Relaxed crystal structures

CuFeO2 (P42/mmc), relaxed in r2SCAN+U:
{"group": "P4_2/mmc", "cell": {"a": 3.169, "c": 11.297}, "sites": [["Fe", "2e", 0, 0, 0.25], ["Cu", "2c", 0, 0.5, 0], ["O", "4i", 0, 0.5, 0.1615]]}

Cu2TcO3 (C2/m), relaxed in r2SCAN+U:
{"group": "C2/m", "cell": {"a": 5.356, "b": 9.308, "c": 6.132, "beta": 107.77}, "sites": [["Tc", "4g", 0, 0.334, 0], ["Cu", "2a", 0, 0, 0], ["Cu", "2d", 0.5, 0, 0.5], ["Cu", "4h", 0, 0.1857, 0.5], ["O", "4i", 0.4271, 0, 0.1852], ["O", "8j", 0.8844, 0.1814, 0.1838]]}

PrCuO3 (R-3c), relaxed in r2SCAN+U:
{"group": "R-3c", "cell": {"a": 5.501, "c": 12.995}, "sites": [["Pr", "6a", 0, 0, 0.25], ["Cu", "6b", 0, 0, 0], ["O", "18e", 0.5621, 0, 0.25]]}

NdCuO3 (Pnma), relaxed in r2SCAN+U:
{"group": "Pbnm", "cell": {"a": 5.334, "b": 6.435, "c": 7.154}, "sites": [["Nd", "4c", 0.9735, 0.1043, 0.25], ["Cu", "4b", 0.5, 0, 0], ["O", "4c", 0.1044, 0.4689, 0.25], ["O", "8d", 0.7174, 0.3447, 0.0451]]}

NdCuO3 (R-3c), relaxed in r2SCAN+U:
{"group": "R-3c", "cell": {"a": 5.488, "c": 12.892}, "sites": [["Nd", "6a", 0, 0, 0.25], ["Cu", "6b", 0, 0, 0], ["O", "18e", 0.5677, 0, 0.25]]}

NdCuO3 (R-3c), relaxed in HSE06:
{"group": "R-3c", "cell": {"a": 5.468, "c": 12.894}, "sites": [["Nd", "6a", 0, 0, 0.25], ["Cu", "6b", 0, 0, 0], ["O", "18e", 0.5686, 0, 0.25]]}

NdCuO3 (Pbcm), relaxed in r2SCAN+U:
{"group": "Pbcm", "cell": {"a": 3.94, "b": 12.526, "c": 5.39}, "sites": [["Nd", "4d", 0.2415, 0.0848, 0.25], ["Cu", "4d", 0.4075, 0.8261, 0.25], ["O", "4c", 0.3675, 0.25, 0], ["O", "8e", 0.2461, 0.5836, 0.5156]]}

NdCuO3 (Imma), relaxed in r2SCAN+U:
{"group": "Imma", "cell": {"a": 5.349, "b": 7.646, "c": 5.491}, "sites": [["Nd", "4e", 0, 0.25, 0.9919], ["Cu", "4b", 0, 0, 0.5], ["O", "4e", 0, 0.25, 0.422], ["O", "8g", 0.25, 0.956, 0.25]]}

PrCuO3 (Pnma), relaxed in r2SCAN+U:
{"group": "Pbnm", "cell": {"a": 5.372, "b": 6.476, "c": 7.203}, "sites": [["Pr", "4c", 0.9736, 0.1037, 0.25], ["Cu", "4b", 0.5, 0, 0], ["O", "4c", 0.1004, 0.472, 0.25], ["O", "8d", 0.7202, 0.3445, 0.044]]}

PrCuO3 (Imma), relaxed in r2SCAN+U:
{"group": "Imma", "cell": {"a": 5.378, "b": 7.665, "c": 5.513}, "sites": [["Pr", "4e", 0, 0.25, 0.9939], ["Cu", "4b", 0, 0, 0.5], ["O", "4e", 0, 0.25, 0.4282], ["O", "8g", 0.25, 0.9601, 0.25]]}

PrCuO3 (Pnma), relaxed in r2SCAN+U:
{"group": "Pnma", "cell": {"a": 5.435, "b": 7.691, "c": 5.47}, "sites": [["Pr", "4c", 0.0324, 0.25, 0.4929], ["Cu", "4a", 0, 0, 0], ["O", "4c", 0.4923, 0.25, 0.5695], ["O", "8d", 0.2226, 0.5379, 0.7233]]}
